Relaxed structures from a DFT study of randomly placed N vacancies in TaN (P-6m2); 11.8 per 100 lattice sites, or 24% of the N sites

They can include metastable forms, forms that only their symmetry keeps from distorting, and reference structures, such as a clean host or a free molecule. Many lattices were held, and may come from another functional. Learned potentials proposed many of the starting structures, and made any amorphous part.

A periodic cell (78 N and 102 Ta atoms), relaxed in PBEsol with the lattice free:
180
Lattice="8.6955 -0.0491 -8.5186 5.8856 10.1455 5.8269 7.3421 -7.5038 8.5716" pbc="T T T"
Ta 8.716 -0.029 -5.662
Ta 10.167 2.462 -5.676
Ta 11.627 4.999 -5.529
N 11.641 -1.699 -4.266
N 8.735 -1.694 -4.236
N 7.255 0.819 -4.234
N 10.194 0.84 -4.241
Ta 10.192 -2.53 -2.809
Ta 13.094 -2.535 -2.834
Ta 5.818 0.005 -2.784
Ta 8.75 0.01 -2.812
Ta 11.669 -0.002 -2.816
Ta 7.247 2.517 -2.8
Ta 10.212 2.538 -2.802
Ta 13.132 2.546 -2.726
Ta 13.098 7.572 -2.688
Ta 14.567 10.077 -2.69
Ta 11.552 5.085 -2.552
N 13.103 -4.201 -1.369
N 8.752 -1.673 -1.374
N 11.669 -1.699 -1.392
N 5.851 -1.639 -1.382
N 4.362 0.844 -1.372
N 7.279 0.834 -1.37
N 10.202 0.815 -1.389
N 13.136 0.802 -1.374
N 8.705 3.316 -1.397
N 5.802 3.354 -1.361
N 11.695 3.328 -1.287
N 14.593 3.362 -1.288
N 14.585 8.4 -1.261
N 13.114 5.874 -1.211
N 11.679 8.397 -1.234
Ta 8.792 5.079 -0.052
Ta 2.888 -0.046 -0.036
Ta 11.654 -0.009 0.029
Ta 7.278 2.517 0.037
Ta 10.171 2.52 0.02
Ta 11.664 -5.042 0.068
Ta 14.576 -5.032 0.061
Ta 7.252 -2.494 0.119
Ta 10.191 -2.513 0.057
Ta 13.136 -2.505 0.059
Ta 16.068 -2.537 0.097
Ta 5.807 -0.013 0.085
Ta 8.743 0.006 0.063
Ta 14.617 -0.01 0.082
Ta 13.12 2.415 0.148
Ta 4.392 2.489 0.108
Ta 16.068 2.505 0.139
Ta 16.065 7.581 0.145
Ta 14.579 5.037 0.183
Ta 10.238 7.512 0.191
Ta 13.144 7.562 0.19
Ta 11.665 10.071 0.181
Ta 11.717 4.915 0.353
N 2.905 -1.696 1.398
N 1.478 0.808 1.418
N 7.316 5.929 1.406
N 14.576 -6.721 1.492
N 10.221 -4.186 1.489
N 13.117 -4.198 1.491
N 16.039 -4.188 1.501
N 14.61 -1.674 1.497
N 8.788 -1.633 1.503
N 11.677 -1.634 1.47
N 17.542 -1.642 1.549
N 16.142 0.84 1.53
N 7.312 0.895 1.492
N 10.215 0.905 1.463
N 2.937 3.368 1.488
N 5.903 3.406 1.491
N 17.521 3.382 1.582
N 16.065 5.909 1.582
N 13.189 5.971 1.643
N 11.771 8.478 1.617
Ta 4.418 -2.478 2.801
Ta 2.976 0.02 2.826
Ta 14.542 0.129 2.822
Ta 8.842 5.138 2.814
Ta 7.346 7.613 2.836
Ta 8.767 -5.018 2.899
Ta 11.669 -5.036 2.933
Ta 14.568 -5.019 2.916
Ta 7.353 -2.454 2.926
Ta 10.252 -2.481 2.904
Ta 13.158 -2.483 2.901
Ta 5.911 0.07 2.93
Ta 8.812 0.089 2.905
Ta 11.686 0.079 2.891
Ta 4.429 2.601 2.924
Ta 7.365 2.592 2.92
Ta 10.315 2.652 2.896
Ta 5.906 5.09 2.884
Ta 10.27 7.689 2.944
Ta 16.083 -2.474 2.959
Ta 17.529 0.019 3.027
Ta 16.062 2.54 3.015
Ta 18.975 2.563 3.049
Ta 13.173 2.696 2.961
Ta 14.605 5.116 3.049
Ta 17.513 5.077 3.021
Ta 11.698 5.196 3.116
Ta 13.16 7.65 3.05
N 7.279 -4.175 4.3
N 10.229 -4.164 4.322
N 13.123 -4.174 4.338
N 5.846 -1.628 4.299
N 11.693 -1.624 4.324
N 4.411 0.918 4.322
N 10.253 0.919 4.344
N 13.132 0.937 4.322
N 8.816 3.45 4.341
N 7.345 5.93 4.318
N 8.766 8.455 4.35
N 17.543 -1.641 4.423
N 7.379 0.927 4.352
N 5.895 3.43 4.353
N 11.701 3.436 4.429
N 5.861 8.455 4.381
N 18.967 0.902 4.479
N 14.665 3.438 4.465
N 17.526 3.417 4.476
N 20.434 3.423 4.469
N 16.086 5.948 4.467
Ta 14.609 0.019 5.648
Ta 10.22 -7.446 5.718
Ta 5.846 -4.995 5.718
Ta 8.737 -4.982 5.717
Ta 7.286 -2.471 5.749
Ta 16.05 -2.482 5.745
Ta 5.889 0.059 5.732
Ta 11.662 -4.966 5.815
Ta 10.215 -2.459 5.753
Ta 13.126 -2.497 5.756
Ta 8.801 0.065 5.781
Ta 11.707 0.06 5.766
Ta 7.353 2.6 5.777
Ta 10.264 2.594 5.792
Ta 13.177 2.583 5.814
Ta 5.854 5.097 5.801
Ta 8.801 5.106 5.766
Ta 11.754 5.124 5.846
Ta 7.323 7.6 5.776
Ta 10.243 7.594 5.761
Ta 17.515 0.049 5.924
Ta 16.071 2.574 5.907
Ta 18.979 2.57 5.904
Ta 14.622 5.11 5.882
N 14.564 -1.669 7.113
N 8.752 -6.645 7.151
N 7.329 -4.162 7.172
N 8.789 -1.627 7.203
N 11.697 -1.646 7.194
N 7.358 0.906 7.188
N 10.269 0.91 7.203
N 13.16 0.901 7.187
N 8.811 3.429 7.229
N 7.339 5.932 7.236
N 10.242 5.947 7.247
N 11.725 3.416 7.273
N 14.615 3.44 7.298
N 17.541 3.415 7.338
Ta 14.73 0.032 8.465
Ta 8.815 -4.992 8.591
Ta 10.277 -2.453 8.645
Ta 13.178 -2.452 8.614
Ta 8.819 0.042 8.629
Ta 11.732 0.048 8.647
Ta 10.294 2.576 8.679
Ta 13.186 2.559 8.709
Ta 8.806 5.106 8.663
Ta 11.726 5.132 8.676
Ta 16.054 2.514 8.763
N 11.744 -1.598 10.071
N 11.719 3.451 10.119
N 14.618 3.459 10.136
N 10.269 5.972 10.091
Ta 11.742 0.077 11.537
Ta 13.19 2.633 11.561

A periodic cell (78 N and 102 Ta atoms), relaxed in PBEsol with the lattice free:
180
Lattice="5.857 -10.1425 2.9822 5.8033 0.109 -11.4375 10.2011 7.4945 5.6694" pbc="T T T"
N 7.228 0.967 -10.068
Ta 10.199 2.698 -8.688
Ta 7.23 -2.374 -8.618
Ta 5.805 0.09 -8.639
Ta 8.7 0.209 -8.561
Ta 10.173 -7.487 -8.487
Ta 8.719 -4.923 -8.504
Ta 10.143 -2.401 -8.494
N 5.805 -1.623 -7.199
N 11.641 -6.665 -7.084
N 10.188 -4.155 -7.073
N 13.103 -4.155 -7.092
N 11.64 -1.639 -7.077
N 13.1 0.846 -7.088
N 8.733 -6.657 -7.041
Ta 14.543 5.01 -5.866
Ta 7.324 2.507 -5.795
Ta 10.174 2.477 -5.821
Ta 11.656 5.075 -5.81
Ta 13.12 -7.495 -5.68
Ta 7.24 -2.586 -5.743
Ta 13.122 -2.489 -5.663
Ta 16.014 -2.524 -5.664
Ta 8.789 -0.092 -5.729
Ta 5.854 -0.014 -5.745
Ta 2.941 0.051 -5.746
Ta 13.098 2.54 -5.696
Ta 10.209 -7.545 -5.634
Ta 8.748 -5.025 -5.6
Ta 11.661 -5.012 -5.644
Ta 14.577 -5.008 -5.642
Ta 10.21 -2.537 -5.622
Ta 11.685 -0.025 -5.625
Ta 14.561 0.032 -5.641
Ta 15.945 2.501 -5.543
N 8.731 3.368 -4.352
N 11.631 3.396 -4.36
N 13.091 5.917 -4.396
N 15.981 5.916 -4.407
N 5.823 -1.687 -4.297
N 4.422 0.845 -4.333
N 7.302 0.827 -4.321
N 10.203 0.83 -4.276
N 17.472 3.379 -4.267
N 10.248 -9.264 -4.212
N 8.772 -6.745 -4.172
N 11.704 -6.734 -4.216
N 14.591 -6.715 -4.238
N 7.281 -4.224 -4.189
N 10.218 -4.22 -4.199
N 13.121 -4.194 -4.207
N 16.037 -4.198 -4.218
N 18.956 -4.158 -4.239
N 8.732 -1.737 -4.237
N 11.659 -1.698 -4.206
N 17.475 -1.679 -4.208
N 16.001 0.776 -4.164
N 18.917 0.859 -4.236
Ta 14.563 5.047 -3
Ta 4.378 -2.522 -2.862
Ta 2.963 0.047 -2.871
Ta 5.834 0.009 -2.872
Ta 8.732 -0.005 -2.868
Ta 7.283 2.516 -2.888
Ta 13.112 2.513 -2.893
Ta 10.194 2.55 -2.919
Ta 11.657 5.035 -2.95
Ta 10.275 -7.605 -2.776
Ta 8.76 -5.054 -2.757
Ta 11.68 -5.098 -2.787
Ta 14.598 -5.063 -2.795
Ta 7.282 -2.543 -2.814
Ta 10.186 -2.527 -2.789
Ta 13.088 -2.531 -2.78
Ta 16.031 -2.543 -2.792
Ta 18.955 -2.535 -2.809
Ta 11.639 -0.019 -2.766
Ta 14.574 0.017 -2.757
Ta 17.479 -0.001 -2.782
Ta 7.326 -7.595 -2.733
Ta 5.87 -5.092 -2.742
Ta 16.041 2.532 -2.713
N 8.745 3.369 -1.462
N 11.597 3.396 -1.482
N 13.104 5.862 -1.533
N 11.737 -6.769 -1.37
N 4.381 -4.224 -1.39
N 13.116 -4.245 -1.352
N 16.041 -4.238 -1.374
N 2.909 -1.686 -1.425
N 5.826 -1.668 -1.396
N 8.739 -1.671 -1.38
N 17.492 -1.703 -1.372
N 20.397 -1.702 -1.401
N 7.288 0.843 -1.425
N 13.089 0.814 -1.362
N 5.858 -6.76 -1.309
N 7.306 -4.204 -1.334
N 11.639 -1.732 -1.346
N 14.565 -1.71 -1.349
N 16.029 0.817 -1.314
Ta 11.672 5.049 -0.058
Ta 14.583 4.997 -0.117
Ta 10.212 -7.562 0.042
Ta 18.942 -2.576 0.045
Ta 4.359 -2.526 0.032
Ta 2.892 -0.036 0.006
Ta 8.755 0.011 0.043
Ta 7.291 2.516 0.031
Ta 13.041 2.516 -0.043
Ta 10.192 2.558 0.018
Ta 7.301 -7.58 0.108
Ta 11.668 -5.109 0.093
Ta 14.59 -5.083 0.067
Ta 5.818 -5.047 0.078
Ta 8.737 -5.046 0.084
Ta 13.115 -2.568 0.075
Ta 16.025 -2.553 0.058
Ta 7.283 -2.523 0.059
Ta 10.194 -2.522 0.078
Ta 5.838 0.003 0.05
Ta 11.651 -0.023 0.112
Ta 14.554 -0.023 0.079
Ta 17.499 -0.045 0.084
Ta 15.908 2.448 0.139
N 10.215 5.899 1.341
N 13.166 5.864 1.341
N 2.922 -1.674 1.444
N 4.395 0.852 1.406
N 11.631 3.395 1.401
N 7.311 -9.297 1.531
N 11.686 -6.775 1.508
N 5.827 -6.74 1.53
N 8.75 -6.747 1.513
N 4.363 -4.201 1.495
N 7.273 -4.21 1.503
N 10.211 -4.222 1.501
N 13.149 -4.243 1.508
N 17.506 -1.76 1.476
N 5.82 -1.686 1.495
N 8.738 -1.668 1.498
N 11.67 -1.7 1.51
N 14.573 -1.719 1.494
N 16.05 0.731 1.524
N 7.321 0.836 1.477
N 8.76 3.368 1.453
Ta 13.145 2.471 2.732
Ta 8.762 5.087 2.794
Ta 11.687 5.075 2.766
Ta 7.301 -7.616 2.926
Ta 10.206 -7.611 2.913
Ta 5.825 -5.065 2.94
Ta 8.759 -5.088 2.921
Ta 11.666 -5.069 2.941
Ta 13.119 -2.55 2.931
Ta 16.037 -2.592 2.916
Ta 7.289 -2.547 2.926
Ta 10.212 -2.53 2.915
Ta 5.809 0.021 2.928
Ta 8.759 -0.006 2.942
Ta 14.596 -0.048 2.946
Ta 14.577 -5.104 2.956
Ta 11.683 0.019 2.954
Ta 7.335 2.497 2.963
Ta 10.266 2.602 3.027
N 8.723 -6.755 4.332
N 13.123 -4.259 4.348
N 8.762 -1.747 4.333
N 11.667 -1.752 4.367
N 14.563 -1.738 4.357
N 10.201 0.801 4.398
Ta 11.635 4.88 5.644
Ta 16.067 -2.572 5.729
Ta 13.108 2.419 5.671
Ta 11.728 -5.151 5.782
Ta 13.125 -2.588 5.784
Ta 11.631 -0.1 5.802
Ta 14.583 -0.086 5.783
N 14.596 -1.781 7.199
Ta 16.054 -2.659 8.59

A periodic cell (78 N and 102 Ta atoms), relaxed in PBEsol with the lattice free:
180
Lattice="-7.3075 7.5351 5.7532 -10.1853 -7.5765 -2.7639 1.3604 -7.6069 11.4728" pbc="T T T"
Ta -10.187 -7.471 -0.007
Ta -5.856 -5.049 0.025
Ta -7.314 -2.508 0.043
Ta -4.375 -2.532 0.04
Ta -0.009 -0.026 0.045
Ta -11.608 -5.037 0.121
Ta -8.773 -5.017 0.071
N -10.208 -4.179 1.506
N -7.294 -4.194 1.466
N -4.38 -4.2 1.467
N -8.773 -1.692 1.469
N -2.94 -1.691 1.5
N -4.348 0.816 1.516
N -14.622 -1.727 1.605
Ta -10.242 -7.65 2.742
Ta -11.744 0.04 2.651
Ta -7.276 -7.588 2.864
Ta -11.672 -5.054 2.933
Ta -5.843 -5.062 2.881
Ta -2.931 -5.054 2.909
Ta -8.767 -5.04 2.876
Ta -10.282 -2.53 2.91
Ta -7.333 -2.526 2.934
Ta -4.401 -2.539 2.935
Ta -1.467 -2.49 2.932
Ta -8.815 -0.024 2.881
Ta -5.83 -0.012 2.923
Ta -7.303 2.486 2.932
Ta -8.688 -10.133 3.038
Ta -13.164 -2.573 3
Ta -14.616 -0.057 3.019
Ta -2.89 -0.013 2.971
Ta -4.343 2.452 2.952
N -8.668 -6.686 4.219
N -5.83 -6.742 4.299
N -10.206 -4.214 4.343
N -4.397 -4.227 4.337
N -8.806 -1.69 4.346
N -13.116 0.802 4.326
N -10.259 0.795 4.308
N -10.24 -9.337 4.363
N -11.702 -6.752 4.363
N -13.142 -4.271 4.448
N -1.489 -4.201 4.352
N -5.862 -1.701 4.364
N -2.956 -1.727 4.374
N -4.396 0.797 4.384
N -11.685 3.332 4.353
N -8.764 3.313 4.357
N -8.793 -11.854 4.463
N -14.607 -1.747 4.45
Ta -10.093 -7.574 5.523
Ta -7.272 -7.585 5.719
Ta -8.728 -5.053 5.745
Ta -11.692 -0.058 5.721
Ta -4.42 -7.618 5.764
Ta -11.653 -5.094 5.829
Ta -5.828 -5.085 5.772
Ta -2.946 -5.066 5.778
Ta -10.2 -2.586 5.79
Ta -4.432 -2.564 5.8
Ta -1.518 -2.55 5.805
Ta -7.313 -2.532 5.777
Ta -14.595 -0.062 5.826
Ta -8.798 -0.038 5.778
Ta -5.851 -0.037 5.809
Ta -2.963 -0.045 5.815
Ta -4.421 2.433 5.811
Ta -10.232 2.478 5.779
Ta -7.335 2.468 5.81
Ta -8.765 4.999 5.804
Ta -5.858 4.985 5.801
Ta -8.81 -10.142 5.859
Ta -13.083 -7.609 5.948
Ta -14.581 -5.112 5.917
Ta -16.048 -2.562 5.909
Ta -13.147 -2.611 5.851
N -8.719 -6.747 7.066
N -7.352 -9.283 7.21
N -4.446 -9.272 7.211
N -5.857 -6.761 7.195
N -10.189 -4.25 7.192
N -4.407 -4.239 7.231
N -1.528 -4.242 7.238
N -11.663 -1.738 7.216
N -8.765 -1.727 7.229
N -13.117 0.796 7.2
N -10.242 0.793 7.202
N -8.79 3.329 7.239
N -7.311 5.816 7.213
N -8.838 -11.802 7.312
N -13.098 -4.299 7.303
N -14.559 -1.775 7.266
N -5.867 -1.728 7.254
N -2.96 -1.721 7.253
N -7.326 0.793 7.25
N -4.409 0.782 7.258
N -5.862 3.314 7.256
Ta -10.412 -7.69 8.006
Ta -7.415 -7.605 8.608
Ta -5.919 -5.084 8.644
Ta -10.222 -2.6 8.639
Ta -11.689 -0.06 8.639
Ta -7.392 -12.632 8.715
Ta -8.864 -10.069 8.702
Ta -5.928 -10.101 8.654
Ta -4.466 -7.605 8.675
Ta -1.555 -7.59 8.671
Ta -11.581 -5.23 8.707
Ta -8.797 -5.181 8.658
Ta -2.995 -5.063 8.686
Ta -0.099 -5.081 8.661
Ta -13.082 -2.596 8.67
Ta -7.345 -2.576 8.678
Ta -4.429 -2.561 8.686
Ta -1.486 -2.52 8.696
Ta -8.786 -0.043 8.66
Ta -5.867 -0.042 8.686
Ta -7.323 2.494 8.671
Ta -10.266 -12.617 8.77
Ta -14.569 -5.107 8.805
Ta -11.753 -10.132 8.86
Ta -13.171 -7.629 8.872
N -5.929 -11.789 10.088
N -8.819 -11.736 10.144
N -4.469 -9.29 10.083
N -1.546 -9.294 10.087
N -7.379 -9.246 10.079
N -3.015 -6.764 10.115
N -0.098 -6.762 10.097
N -7.401 -4.255 10.114
N -4.472 -4.255 10.112
N -1.551 -4.213 10.115
N -11.705 -1.747 10.088
N -8.821 -1.741 10.095
N -5.903 -1.728 10.111
N -2.999 -1.725 10.142
N -10.257 0.79 10.074
N -7.341 0.793 10.106
N -4.403 0.778 10.13
N -5.86 3.313 10.118
N -14.686 -6.811 10.248
N -13.233 -9.316 10.252
Ta -10.337 -7.551 10.549
Ta -8.894 -10.077 11.536
Ta -7.427 -7.614 11.513
Ta -4.462 -7.633 11.549
Ta -1.558 -7.616 11.544
Ta -11.783 -5.163 11.492
Ta -8.886 -5.12 11.494
Ta -5.954 -5.113 11.529
Ta -13.206 -2.605 11.529
Ta -10.305 -2.591 11.535
Ta -7.395 -2.593 11.532
Ta -8.822 -0.055 11.519
Ta -7.349 2.477 11.546
Ta -3.012 -5.101 11.552
Ta -4.469 -2.584 11.552
Ta -5.908 -0.054 11.553
Ta -11.732 -10.114 11.679
Ta -13.177 -7.63 11.695
Ta -14.683 -5.14 11.653
N -5.933 -6.793 12.973
N -8.813 -6.727 12.971
N -10.32 -4.259 12.961
N -7.388 -4.252 12.967
N -4.47 -4.268 12.971
N -1.576 -4.262 12.989
N -13.247 -4.247 13.024
N -8.854 -1.73 12.968
N -5.938 -1.747 12.976
N -7.398 0.777 12.975
N -14.699 -6.802 13.077
Ta -11.797 -5.094 14.377
Ta -8.865 -5.109 14.378
Ta -10.316 -2.578 14.4
Ta -7.395 -2.6 14.403
Ta -4.458 -2.598 14.4
Ta -5.951 -0.074 14.417
N -5.942 -1.784 15.828
